Relaxed surfaces of MgSiAsP (I212121)

Miller indices refer to the conventional cell with roughly a = 5.8 Å, b = 5.9 Å, c = 10.5 Å. A slab's termination, or an adsorbate's site, needn't be the most stable one. Unless it was free, the lattice is the bulk crystal's, which may come from another functional.

A (102) slab with H added as an adsorbate (8 As, 1 H, 8 Mg, 8 P and 8 Si atoms, net moment 1 μB), relaxed in r2SCAN with the first 16 atoms held:
33
Lattice="5.8538 0 0 0 15.5748 0 0 0 20.3929" pbc="T T F"
As 5.823 3.084 5.583
P 5.496 6.661 5.891
P 0.328 14.412 5.869
As 0.035 10.36 5.956
Mg 4.747 0.792 6.39
Mg 4.592 12.622 6.5
Si 4.675 4.694 6.571
Si 4.66 8.54 6.653
Mg 1.399 6.443 7.753
Mg 1.282 2.665 7.865
As 2.792 8.618 7.949
Si 1.365 10.527 7.894
Si 1.229 14.281 7.853
P 2.565 12.406 8.025
As 2.77 0.525 8.068
P 3.067 4.56 8.099
P 0.197 10.167 9.811
As 5.676 14.195 9.803
Si 4.246 0.495 9.912
P 5.484 2.398 9.894
As 5.753 6.134 9.903
Si 4.265 4.301 10.022
Mg 4.208 11.989 10.04
Mg 4.295 8.3 10.167
Si 1.874 10.005 11.282
Mg 1.619 2.414 11.404
Si 1.691 6.232 11.352
Mg 1.747 13.651 11.434
P 2.947 0.299 11.739
As 3.029 4.456 12.017
P 2.567 8.078 12.092
As 2.989 11.643 12.354
H 3.899 0.41 12.781

A (102) slab with H added as an adsorbate (8 As, 1 H, 8 Mg, 8 P and 8 Si atoms, net moment 1 μB), relaxed in r2SCAN with the first 16 atoms held:
33
Lattice="5.8538 0 0 0 15.5748 0 0 0 20.3929" pbc="T T F"
As 5.823 3.084 5.583
P 5.496 6.661 5.891
P 0.328 14.412 5.869
As 0.035 10.36 5.956
Mg 4.747 0.792 6.39
Mg 4.592 12.622 6.5
Si 4.675 4.694 6.571
Si 4.66 8.54 6.653
Mg 1.399 6.443 7.753
Mg 1.282 2.665 7.865
As 2.792 8.618 7.949
Si 1.365 10.527 7.894
Si 1.229 14.281 7.853
P 2.565 12.406 8.025
As 2.77 0.525 8.068
P 3.067 4.56 8.099
P 0.113 10.187 9.737
As 5.681 14.272 9.817
P 5.504 2.387 9.87
Si 4.155 0.524 10.032
Si 4.308 4.273 9.996
As 5.745 6.173 9.961
Mg 4.268 12.086 9.99
Mg 4.285 8.324 10.123
Si 1.744 6.244 11.299
Mg 1.688 2.225 11.393
Si 1.265 9.917 11.642
Mg 1.691 14.209 11.597
P 3.288 0.438 12.045
As 3.007 4.435 11.952
P 2.58 8.111 12.006
As 2.597 11.785 11.966
H 0.158 9.842 12.64

A (102) slab with H added as an adsorbate (8 As, 1 H, 8 Mg, 8 P and 8 Si atoms, net moment 1 μB), relaxed in r2SCAN with the first 16 atoms held:
33
Lattice="5.8538 0 0 0 15.5748 0 0 0 20.3929" pbc="T T F"
As 5.823 3.084 5.583
P 5.496 6.661 5.891
P 0.328 14.412 5.869
As 0.035 10.36 5.956
Mg 4.747 0.792 6.39
Mg 4.592 12.622 6.5
Si 4.675 4.694 6.571
Si 4.66 8.54 6.653
Mg 1.399 6.443 7.753
Mg 1.282 2.665 7.865
As 2.792 8.618 7.949
Si 1.365 10.527 7.894
Si 1.229 14.281 7.853
P 2.565 12.406 8.025
As 2.77 0.525 8.068
P 3.067 4.56 8.099
P 0.132 10.158 9.778
As 5.684 14.26 9.813
P 5.516 2.385 9.868
As 5.751 6.155 9.923
Si 4.169 0.532 10.031
Si 4.305 4.27 10.008
Mg 4.242 12.098 10.002
Mg 4.256 8.274 10.16
Si 1.801 9.856 11.183
Si 1.724 6.188 11.321
Mg 1.691 2.222 11.402
Mg 1.736 14.256 11.525
As 3.017 4.402 11.976
P 3.316 0.445 12.052
P 2.553 8.038 12.132
As 2.587 11.819 12.089
H 3.473 11.361 13.214

A (102) slab with H added as an adsorbate (8 As, 1 H, 8 Mg, 8 P and 8 Si atoms, net moment 1 μB), relaxed in r2SCAN with the first 16 atoms held:
33
Lattice="5.8538 0 0 0 15.5748 0 0 0 20.3929" pbc="T T F"
As 5.823 3.084 5.583
P 5.496 6.661 5.891
P 0.328 14.412 5.869
As 0.035 10.36 5.956
Mg 4.747 0.792 6.39
Mg 4.592 12.622 6.5
Si 4.675 4.694 6.571
Si 4.66 8.54 6.653
Mg 1.399 6.443 7.753
Mg 1.282 2.665 7.865
As 2.792 8.618 7.949
Si 1.365 10.527 7.894
Si 1.229 14.281 7.853
P 2.565 12.406 8.025
As 2.77 0.525 8.068
P 3.067 4.56 8.099
P 0.135 10.234 9.798
As 5.688 14.255 9.824
P 5.498 2.39 9.879
As 5.794 6.089 9.912
Si 4.162 0.518 10.039
Si 4.275 4.276 10.018
Mg 4.404 8.248 10.035
Mg 4.184 12.129 10.042
Si 1.711 10.224 11.347
Mg 1.669 2.179 11.433
Mg 1.793 14.044 11.511
Si 1.435 6.04 11.688
P 2.444 8.12 11.733
P 3.267 0.373 12.028
As 3.019 4.381 12.016
As 2.884 11.768 12.378
H 2.997 8.215 13.028

A (102) slab (8 As, 8 Mg, 8 P and 8 Si atoms), relaxed in HSE06+D4 with the first 16 atoms held:
32
Lattice="5.8538 0 0 0 15.5748 0 0 0 20.3929" pbc="T T F"
As 5.823 3.084 5.583
P 5.496 6.661 5.891
P 0.328 14.412 5.869
As 0.035 10.36 5.956
Mg 4.747 0.792 6.39
Mg 4.592 12.622 6.5
Si 4.675 4.694 6.571
Si 4.66 8.54 6.653
Mg 1.399 6.443 7.753
Mg 1.282 2.665 7.865
As 2.792 8.618 7.949
Si 1.365 10.527 7.894
Si 1.229 14.281 7.853
P 2.565 12.406 8.025
As 2.77 0.525 8.068
P 3.067 4.56 8.099
P 5.485 2.329 9.829
P 0.133 10.161 9.752
As 5.702 14.218 9.798
As 5.709 6.094 9.894
Si 4.165 0.457 10.004
Si 4.288 4.198 9.964
Mg 4.238 12.066 9.968
Mg 4.351 8.268 10.099
Si 1.737 6.164 11.155
Si 1.76 10.003 11.239
Mg 1.675 2.077 11.312
Mg 1.863 13.913 11.416
As 2.954 4.35 11.883
P 2.568 8.032 11.919
P 3.261 0.304 11.975
As 2.921 11.598 12.225

A (102) slab with H added as an adsorbate (8 As, 1 H, 8 Mg, 8 P and 8 Si atoms, net moment 1 μB), relaxed in RPBE with the first 16 atoms held:
33
Lattice="5.9384 0 0 0 15.8099 0 0 0 20.483" pbc="T T F"
As 5.904 3.165 5.562
P 5.578 6.78 5.9
As 0.039 10.534 5.934
P 0.331 14.644 5.866
Mg 4.846 0.825 6.435
Mg 4.672 12.836 6.547
Si 4.754 4.789 6.605
Si 4.734 8.689 6.669
Mg 1.418 6.555 7.791
Mg 1.283 2.743 7.902
Si 1.376 10.712 7.913
Si 1.236 14.513 7.878
As 2.828 8.775 7.972
As 2.798 0.559 8.099
P 3.118 4.65 8.145
P 2.59 12.616 8.055
P 0.116 10.36 9.782
P 5.57 2.439 9.929
As 5.745 14.5 9.869
As 5.823 6.278 10.024
Si 4.203 0.556 10.096
Si 4.362 4.351 10.067
Mg 4.311 12.268 10.055
Mg 4.347 8.471 10.176
Mg 1.721 2.276 11.438
Si 1.775 6.363 11.37
Mg 1.74 14.441 11.641
Si 1.297 10.095 11.705
P 3.331 0.471 12.136
As 3.05 4.525 12.062
P 2.618 8.258 12.083
As 2.651 11.98 12.091
H 0.18 10.014 12.711

A (102) slab with H added as an adsorbate (8 As, 1 H, 8 Mg, 8 P and 8 Si atoms, net moment 1 μB), relaxed in RPBE with the first 16 atoms held:
33
Lattice="5.9384 0 0 0 15.8099 0 0 0 20.483" pbc="T T F"
As 5.904 3.165 5.562
P 5.578 6.78 5.9
As 0.039 10.534 5.934
P 0.331 14.644 5.866
Mg 4.846 0.825 6.435
Mg 4.672 12.836 6.547
Si 4.754 4.789 6.605
Si 4.734 8.689 6.669
Mg 1.418 6.555 7.791
Mg 1.283 2.743 7.902
Si 1.376 10.712 7.913
Si 1.236 14.513 7.878
As 2.828 8.775 7.972
As 2.798 0.559 8.099
P 3.118 4.65 8.145
P 2.59 12.616 8.055
P 0.146 10.406 9.842
P 5.562 2.436 9.937
As 5.753 14.481 9.878
As 5.876 6.182 9.988
Si 4.208 0.545 10.103
Si 4.326 4.347 10.091
Mg 4.481 8.393 10.078
Mg 4.225 12.307 10.097
Si 1.744 10.391 11.41
Mg 1.697 2.22 11.478
Mg 1.844 14.271 11.549
Si 1.449 6.151 11.798
P 2.485 8.256 11.789
P 3.31 0.398 12.12
As 3.057 4.455 12.129
As 2.916 11.954 12.49
H 3.039 8.36 13.098

A (102) slab (8 As, 8 Mg, 8 P and 8 Si atoms), relaxed in RPBE with the first 16 atoms held:
32
Lattice="5.9384 0 0 0 15.8099 0 0 0 20.483" pbc="T T F"
As 5.904 3.165 5.562
P 5.578 6.78 5.9
As 0.039 10.534 5.934
P 0.331 14.644 5.866
Mg 4.846 0.825 6.435
Mg 4.672 12.836 6.547
Si 4.754 4.789 6.605
Si 4.734 8.689 6.669
Mg 1.418 6.555 7.791
Mg 1.283 2.743 7.902
Si 1.376 10.712 7.913
Si 1.236 14.513 7.878
As 2.828 8.775 7.972
As 2.798 0.559 8.099
P 3.118 4.65 8.145
P 2.59 12.616 8.055
P 0.152 10.387 9.838
P 5.561 2.424 9.929
As 5.766 14.481 9.883
As 5.794 6.263 10.009
Si 4.205 0.528 10.104
Si 4.344 4.327 10.07
Mg 4.253 12.29 10.079
Mg 4.389 8.486 10.192
Si 1.762 6.35 11.31
Mg 1.701 2.203 11.442
Si 1.788 10.251 11.379
Mg 1.877 14.211 11.545
As 3.008 4.506 12.049
P 3.3 0.393 12.118
P 2.609 8.257 12.079
As 2.938 11.874 12.423

A (012) slab with H added as an adsorbate (8 As, 1 H, 8 Mg, 8 P and 8 Si atoms, net moment 1 μB), relaxed in RPBE with the first 16 atoms held:
33
Lattice="5.8544 0 0 0 15.9348 0 0 0 20.6226" pbc="T T F"
P 4.279 13.522 5.738
As 4.773 1.717 5.809
As 4.115 9.767 5.825
P 4.391 6.069 6.116
Mg 3.279 3.724 6.51
Mg 3.149 15.746 6.545
Si 3.267 11.86 6.605
Si 3.172 7.82 6.748
Si 5.765 5.928 7.926
Mg 5.684 13.993 7.896
Si 5.612 1.909 7.978
P 1.327 7.765 7.971
Mg 5.73 9.88 7.989
As 1.151 3.913 8.081
As 1.541 11.919 8.198
P 1.286 0.185 8.28
P 4.187 2.052 9.825
As 4.538 6.285 9.951
Si 2.728 0.272 10.079
P 4.344 10.403 10.102
As 4.039 14.175 10.078
Mg 2.79 4.277 10.204
Mg 2.808 8.335 10.181
Si 2.811 12.099 10.23
Mg 0.182 2.815 11.427
Si 0.435 6.393 11.551
Mg 0.313 14.138 11.618
Si 5.805 10.396 11.87
As 1.428 0.542 12.026
P 1.542 12.018 12.089
P 1.488 4.71 12.393
As 1.232 8.403 12.372
H 4.986 10.623 13.109

A (012) slab with H added as an adsorbate (8 As, 1 H, 8 Mg, 8 P and 8 Si atoms, net moment 1 μB), relaxed in RPBE with the first 16 atoms held:
33
Lattice="5.8544 0 0 0 15.9348 0 0 0 20.6226" pbc="T T F"
P 4.279 13.522 5.738
As 4.773 1.717 5.809
As 4.115 9.767 5.825
P 4.391 6.069 6.116
Mg 3.279 3.724 6.51
Mg 3.149 15.746 6.545
Si 3.267 11.86 6.605
Si 3.172 7.82 6.748
Si 5.765 5.928 7.926
Mg 5.684 13.993 7.896
Si 5.612 1.909 7.978
P 1.327 7.765 7.971
Mg 5.73 9.88 7.989
As 1.151 3.913 8.081
As 1.541 11.919 8.198
P 1.286 0.185 8.28
P 4.208 2.011 9.841
As 4.463 6.304 9.909
As 4.098 14.225 10.047
Si 2.693 0.27 10.138
P 4.267 10.387 10.119
Mg 2.821 4.166 10.168
Mg 2.712 8.325 10.164
Si 2.84 12.206 10.208
Si 0.396 6.533 11.391
Si 0.223 10.373 11.425
Mg 0.145 2.139 11.621
Mg 0.366 14.368 11.634
P 1.501 12.089 12.042
P 1.111 4.552 12.133
As 1.901 0.43 12.348
As 1.151 8.477 12.438
H 1.87 4.846 13.306

A (012) slab with H added as an adsorbate (8 As, 1 H, 8 Mg, 8 P and 8 Si atoms, net moment 1 μB), relaxed in RPBE with the first 16 atoms held:
33
Lattice="5.8544 0 0 0 15.9348 0 0 0 20.6226" pbc="T T F"
P 4.279 13.522 5.738
As 4.773 1.717 5.809
As 4.115 9.767 5.825
P 4.391 6.069 6.116
Mg 3.279 3.724 6.51
Mg 3.149 15.746 6.545
Si 3.267 11.86 6.605
Si 3.172 7.82 6.748
Si 5.765 5.928 7.926
Mg 5.684 13.993 7.896
Si 5.612 1.909 7.978
P 1.327 7.765 7.971
Mg 5.73 9.88 7.989
As 1.151 3.913 8.081
As 1.541 11.919 8.198
P 1.286 0.185 8.28
P 4.192 2.087 9.828
As 4.538 6.305 9.947
Si 2.753 0.303 10.037
P 4.282 10.41 10.096
As 4.063 14.22 10.068
Mg 2.776 4.307 10.201
Mg 2.751 8.311 10.171
Si 2.811 12.175 10.219
Mg 0.16 2.841 11.448
Si 0.255 10.301 11.382
Si 0.473 6.378 11.489
Mg 0.294 14.127 11.619
As 1.412 0.543 12.005
P 1.532 12.007 12.088
P 1.494 4.706 12.416
As 1.173 8.414 12.407
H 2.524 0.527 13.049

A (012) slab with H added as an adsorbate (8 As, 1 H, 8 Mg, 8 P and 8 Si atoms, net moment 1 μB), relaxed in RPBE with the first 16 atoms held:
33
Lattice="5.8544 0 0 0 15.9348 0 0 0 20.6226" pbc="T T F"
P 4.279 13.522 5.738
As 4.773 1.717 5.809
As 4.115 9.767 5.825
P 4.391 6.069 6.116
Mg 3.279 3.724 6.51
Mg 3.149 15.746 6.545
Si 3.267 11.86 6.605
Si 3.172 7.82 6.748
Si 5.765 5.928 7.926
Mg 5.684 13.993 7.896
Si 5.612 1.909 7.978
P 1.327 7.765 7.971
Mg 5.73 9.88 7.989
As 1.151 3.913 8.081
As 1.541 11.919 8.198
P 1.286 0.185 8.28
P 4.181 2.031 9.834
As 4.543 6.281 9.962
H 1.189 9.834 10.005
Si 2.724 0.25 10.086
P 4.252 10.321 10.09
As 4.058 14.164 10.074
Mg 2.79 4.257 10.214
Si 2.828 12.105 10.24
Mg 2.705 8.264 10.307
Si 0.363 10.139 11.261
Mg 0.176 2.7 11.473
Si 0.421 6.311 11.593
Mg 0.313 14.051 11.617
As 1.448 0.441 12.056
P 1.526 11.913 12.082
P 1.473 4.608 12.407
As 1.103 8.274 12.604

A (012) slab (8 As, 8 Mg, 8 P and 8 Si atoms), relaxed in RPBE with the first 16 atoms held:
32
Lattice="5.8544 0 0 0 15.9348 0 0 0 20.6226" pbc="T T F"
P 4.279 13.522 5.738
As 4.773 1.717 5.809
As 4.115 9.767 5.825
P 4.391 6.069 6.116
Mg 3.279 3.724 6.51
Mg 3.149 15.746 6.545
Si 3.267 11.86 6.605
Si 3.172 7.82 6.748
Si 5.765 5.928 7.926
Mg 5.684 13.993 7.896
Si 5.612 1.909 7.978
P 1.327 7.765 7.971
Mg 5.73 9.88 7.989
As 1.151 3.913 8.081
As 1.541 11.919 8.198
P 1.286 0.185 8.28
P 4.214 2.032 9.844
As 4.471 6.238 9.924
As 4.077 14.243 10.04
Si 2.682 0.311 10.148
Mg 2.8 8.27 10.135
Mg 2.757 4.163 10.23
P 4.252 10.387 10.155
Si 2.838 12.226 10.197
Si 0.243 10.338 11.374
Si 0.341 6.296 11.519
Mg 0.213 2.41 11.589
Mg 0.349 14.429 11.61
P 1.464 12.086 12.007
As 1.84 0.501 12.316
As 1.185 8.39 12.297
P 1.35 4.634 12.387

A (121) slab (20 As, 20 Mg, 20 P and 20 Si atoms), relaxed in r2SCAN+rVV10 with the first 32 atoms held:
80
Lattice="10.5016 0 0 -1.2397 13.1778 0 0 0 26.9566" pbc="T T F"
As 9.13 5.054 11.118
As 8.51 11.643 11.118
Mg 8.682 0.814 11.33
Mg 8.062 7.402 11.33
P 2.201 6.142 11.44
P 1.582 12.73 11.44
Mg 1.756 1.804 12.002
Mg 1.136 8.393 12.002
As 6.249 0.858 12.215
As 5.63 7.447 12.215
Si 5.475 3.036 12.604
Si 4.855 9.625 12.604
P 9.991 2.027 13.156
P 9.371 8.616 13.156
Si 9.091 4.094 13.256
Si 8.472 10.683 13.256
As 3.376 2.978 13.645
As 2.756 9.567 13.645
Mg 2.309 5.327 13.858
Mg 1.689 11.915 13.858
P 6.95 4.066 13.968
P 6.33 10.655 13.968
Mg 5.885 6.317 14.53
Mg 5.265 12.906 14.53
As -0.124 5.371 14.742
As -0.744 11.96 14.742
Si 10.224 0.96 15.131
Si 9.604 7.549 15.131
P 3.618 6.54 15.683
P 2.998 13.129 15.683
Si 3.338 2.019 15.783
Si 2.718 8.607 15.783
As 7.807 12.021 7.212
Si 7.389 0.427 7.794
P 0.068 5.985 8.086
P -0.614 12.759 8.072
As 5.073 0.103 8.372
Si 6.617 6.551 8.427
As 4.302 6.83 8.423
Si -0.614 7.884 8.811
P 7.748 8.39 8.82
P 8.41 1.981 8.945
Si 0.013 1.511 8.975
Mg 4.111 2.399 9.168
Mg 3.35 9.084 9.218
Mg 7.557 4.304 9.269
Mg 6.89 10.733 9.343
As 1.628 3.012 9.618
As 0.831 9.512 9.584
Si 0.718 5.17 10.049
Si 0.07 11.701 10.077
P 5.305 4.09 10.62
P 4.665 10.691 10.63
Si 4.317 6.142 10.676
Si 3.724 12.75 10.674
As 8.136 0.892 16.235
Mg 6.892 3.232 16.287
Mg 6.434 9.921 16.278
P 1.159 2.083 16.42
As 7.594 7.503 16.418
P 0.565 8.717 16.416
Mg 0.001 4.235 17.219
Mg -0.416 11.054 17.249
As 3.979 9.851 17.337
As 4.404 3.206 17.462
Si 3.567 5.453 17.742
Si 3.113 12.057 17.725
Si 6.566 12.514 17.911
P 7.709 10.78 18.334
P 8.166 3.763 18.405
Mg 0.53 7.269 18.438
Mg 2.327 1.292 18.486
Si 7.177 5.678 18.526
As 8.421 7.587 18.784
Mg 6.312 2.107 18.901
Mg 5.928 8.74 18.904
As 1.673 5.134 19.019
P 5.168 6.278 19.122
As 1.239 12.014 19.066
P 4.77 12.832 19.124

A (211) slab (10 As, 10 Mg, 10 P and 10 Si atoms), relaxed in r2SCAN+rVV10 with the first 14 atoms held:
40
Lattice="6.618 0 0 -1.0505 10.5334 0 0 0 26.394" pbc="T T F"
Mg 0.309 1.845 11.051
P 0.751 8.106 11.272
Si 5.227 8.665 11.708
As 0.036 4.16 12.177
Si 4.414 4.833 12.315
P 6.105 0.126 12.751
Mg 3.764 1.12 12.972
As 4.275 7.037 13.1
Mg 1.837 7.775 13.56
P 3.33 3.503 13.781
Si 1.187 4.062 14.217
As 1.564 10.09 14.686
Si 0.374 0.23 14.824
P 1.015 6.057 15.259
As 2.408 2.084 7.309
P 1.194 10.208 7.582
As 0.521 5.625 7.746
Si 0.511 3.411 7.996
Mg 5.417 10.244 8.219
P 5.692 1.996 8.785
Mg 4.847 6.248 8.839
Si 3.613 2.631 9.316
As 4.017 8.644 9.62
Si 1.779 9.573 9.753
P 3.502 4.684 10.22
Mg 1.171 5.708 10.381
As 2.737 1.099 10.771
Mg 5.227 6.946 15.547
As 0.198 2.433 15.58
Mg 4.321 2.855 16.124
P 4.799 9.452 16.245
Si 2.641 10.079 16.809
As 4.018 5.179 17.235
Si 1.922 6.234 17.371
Mg 1.512 2.614 17.82
P 3.652 1.372 18.014
Mg -0.456 8.738 18.228
As 2.08 8.382 18.336
Si 5.633 6.155 18.506
P 0.782 4.892 18.767

A (116) slab (14 As, 14 Mg, 14 P and 14 Si atoms), relaxed in r2SCAN+rVV10 with the first 24 atoms held:
56
Lattice="8.208 0 0 -0.162 13.3609 0 0 0 24.4336" pbc="T T F"
P 6.902 8.803 10.349
As 1.146 2.079 10.368
As 4.983 1.829 10.473
P 3.169 8.466 10.492
Mg 2.957 10.997 10.743
Si 7.061 11.013 10.781
Si 0.986 4.365 10.858
Mg 5.09 4.381 10.895
P 2.852 5.022 11.944
As 5.142 11.659 11.962
P 7.327 4.684 12.086
As 0.771 11.409 12.068
Mg 7.115 7.216 12.338
Si 3.011 7.232 12.375
Mg 1.04 0.6 12.49
Si 5.144 0.584 12.452
P 7.01 1.241 13.538
As 1.092 7.877 13.557
P 3.277 0.903 13.681
As 4.929 7.628 13.662
Mg 3.065 3.435 13.932
Si 7.169 3.451 13.97
Si 0.932 10.164 14.047
Mg 5.036 10.18 14.084
As 4.274 9.294 7.14
P 3.891 2.548 7.197
As 1.794 9.531 7.181
P 6.122 2.806 7.265
Mg 2.884 4.694 7.877
Mg 5.088 11.568 7.943
Si 6.693 4.717 8.153
Si 1.237 11.515 8.161
As 4.939 6.012 8.707
P 2.957 12.717 8.687
As 0.607 5.531 8.774
P 7.395 12.184 8.813
Mg 7.172 1.382 9.14
Si 3.14 1.574 9.151
Si 4.972 8.318 9.227
Mg 0.927 8.151 9.276
P 2.804 10.866 15.11
As 0.893 3.729 15.227
As 5.234 4.159 15.162
P 7.265 10.435 15.221
Mg 6.948 12.953 15.728
Si 3.056 13.093 15.651
Si 4.962 6.489 15.756
Mg 1.079 6.28 15.886
Si 7.962 8.807 16.612
Si 0.154 2.077 16.719
Mg 5.65 2.175 16.833
Mg 2.493 8.941 16.76
P 6.913 6.962 16.862
As 1.269 0.151 16.953
P 3.272 6.63 17.124
As 4.779 13.107 17.154

A (011) slab (12 As, 12 Mg, 12 P and 12 Si atoms), relaxed in r2SCAN+rVV10 with the first 22 atoms held:
48
Lattice="6.618 0 0 1.5949 10.3798 0 0 0 29.5945" pbc="T T F"
Mg 1.632 3.992 11.656
Mg 5.738 9.182 11.656
As 4.07 3.36 12.251
As 1.558 8.549 12.251
Mg 0.98 0.474 12.847
Mg 5.087 5.664 12.847
P 3.322 0.006 13.752
P 0.81 5.196 13.752
Si 4.209 2.037 14.181
Si 1.697 7.227 14.181
As 6.449 1.731 14.797
As 3.938 6.921 14.797
Si 0.982 3.678 15.413
Si 5.088 8.868 15.413
P 3.125 3.113 15.843
P 7.231 8.303 15.843
Mg 0.104 0.05 16.747
Mg 4.21 5.24 16.747
As 6.648 4.607 17.343
As 4.137 9.797 17.343
Mg 3.559 1.722 17.939
Mg 7.665 6.912 17.939
As 0.43 2.473 7.391
Mg 2.634 3.838 8.122
Mg 6.404 8.756 8.44
P 5.297 3.799 8.512
P 2.324 9.119 8.577
Si 5.957 6.108 8.878
Si 1.267 0.892 9.099
As 3.663 0.549 9.499
As 1.575 5.676 9.658
Si 4.997 2.373 10.331
Si 2.654 7.671 10.292
P 4.8 7.001 10.705
P 0.446 1.85 10.916
P 5.883 1.205 18.705
P 3.456 6.404 18.872
Si 6.715 3.188 19.204
Si 4.243 8.479 19.363
As 2.331 2.982 19.848
As 6.528 8.249 20.123
Si 7.746 10.369 20.552
Si 3.324 4.977 20.67
P 5.543 3.946 21.05
P 3.154 9.482 21.093
Mg 7.456 5.94 21.283
Mg 3.038 1.1 21.449
As 5.51 1.766 22.212

A (233) slab (14 As, 14 Mg, 14 P and 14 Si atoms), relaxed in r2SCAN+rVV10 with the first 21 atoms held:
56
Lattice="10.5016 0 0 3.5086 11.3859 0 0 0 24.2447" pbc="T T F"
As 7.761 9.446 10.189
Si 4.919 6.059 10.486
Mg 11.701 4.724 10.799
P 4.019 8.097 10.847
As 10.634 7.061 11.113
Mg 8.125 3.609 11.235
P 7.06 5.929 11.186
Si 4.406 2.274 11.548
As 3.632 4.484 11.652
Si 0.79 1.098 11.949
P 10.392 3.136 12.31
Mg 11.081 11.149 12.262
P 2.932 0.968 12.649
As 6.505 2.1 12.576
Mg 7.506 10.034 12.697
Si 3.787 8.699 13.01
As 13.514 10.909 13.114
Si 10.672 7.522 13.411
Mg 6.953 6.187 13.724
P 9.772 9.56 13.772
As 5.886 8.525 14.038
As 11.42 7.706 7.451
P 9.294 6.735 7.894
Si 2.405 6.042 7.963
As 4.754 6.119 8.07
P 1.397 4.125 8.207
Si 9.767 4.61 8.249
Si 9.004 0.617 8.343
Mg 5.771 3.707 8.467
As 8.271 2.993 8.597
Si 9.095 10.904 8.688
Mg 2.428 1.94 8.795
P 4.756 1.623 9.395
As 0.537 0.559 9.62
Mg 5.348 9.761 9.633
P 11.118 10.948 9.771
Mg 12.193 8.693 9.861
Si 8.543 7.287 10.117
P 12.741 7.637 14.344
Mg 3.665 4.87 14.36
Si 10.344 3.596 14.536
As 9.503 5.862 14.646
Si 6.778 2.534 14.965
Mg 3.124 1.286 15.419
P 5.959 4.638 15.456
P 8.895 2.376 15.705
Mg 13.447 11.367 15.698
As 1.849 3.659 15.766
Si 9.74 9.929 15.923
Si 6.246 9.629 16.094
Mg 11.65 6.109 16.231
As 5.657 0.882 16.326
As 12.04 8.844 16.352
Mg 7.656 6.32 16.501
P 5.137 11.187 16.938
P 8.076 8.801 17.057

A (121) slab (10 As, 10 Mg, 10 P and 10 Si atoms), relaxed in r2SCAN+rVV10 with the first 16 atoms held:
40
Lattice="6.618 0 0 0.9836 10.4554 0 0 0 27.6287" pbc="T T F"
P 3.024 5.604 11.513
Si 0.881 4.902 11.613
As 2.442 9.563 12.002
Mg 6.621 8.72 12.215
P 0.71 2.767 12.325
Mg 4.986 1.917 12.887
As 6.349 6.302 13.099
Si 4.108 5.736 13.488
P 5.536 10.137 14.04
Si 3.393 9.435 14.14
As 3.97 3.64 14.53
Mg 1.531 2.798 14.742
P 3.221 7.3 14.852
Mg 0.88 6.45 15.414
As 1.259 0.38 15.626
Si 6.62 10.268 16.016
As 2.561 7.607 7.87
Mg 3.214 10.166 8.049
Si 4.882 0.311 8.904
P 0.397 1.241 8.908
Si 7.28 7.253 8.998
As 6.89 4.958 9.337
P 5.829 8.663 9.836
Mg 4.439 4.176 9.942
Mg 3.476 7.782 10.323
As 3.812 1.727 10.546
Si 1.504 1.238 10.865
P 6.952 4.264 16.401
Si 4.877 3.5 16.619
As 6.363 8.163 17.152
Mg 3.917 7.208 17.346
P 4.957 1.422 17.566
Mg 2.062 0.294 18.126
As 3.561 4.658 18.184
Si 1.256 4.074 18.384
Si 1.22 7.625 18.85
As 6.713 1.984 19.189
P 3.046 8.554 19.373
Mg 5.389 4.279 19.873
P 0.808 5.673 19.926

A (013) slab (8 As, 8 Mg, 8 P and 8 Si atoms), relaxed in r2SCAN+rVV10 with the first 12 atoms held:
32
Lattice="5.7656 0 0 2.8828 10.1855 0 0 0 25.823" pbc="T T F"
P 4.324 0.091 11.015
Mg 5.766 8.176 11.183
As 7.397 6.216 11.627
Mg 5.766 4.256 12.07
P 1.441 2.155 12.238
Si 5.766 0.483 12.707
As 4.134 8.729 13.116
Si 2.883 6.79 13.524
P 4.324 5.117 13.993
Mg 2.883 3.017 14.161
As 4.515 1.056 14.605
Mg 5.766 9.282 15.048
As 6.394 9.574 7.335
P 7.268 5.652 7.847
Si 5.933 7.43 8.164
As 1.864 0.935 8.516
Mg 6.293 3.371 8.457
Mg 2.727 9.584 8.997
P 4.11 7.461 9.313
Si 2.84 5.656 9.703
As 4.145 3.674 9.977
Si 2.879 1.71 10.533
P 7.156 7.178 15.148
Si 5.639 5.602 15.79
As 1.23 3.666 16.062
Si 5.825 1.7 16.54
P 4.281 10.116 17.026
Mg 2.821 8.005 17.097
Mg 3.273 4.184 17.595
Si 6.398 10.179 17.678
As 4.717 6.293 17.781
P 4.341 1.971 18.176
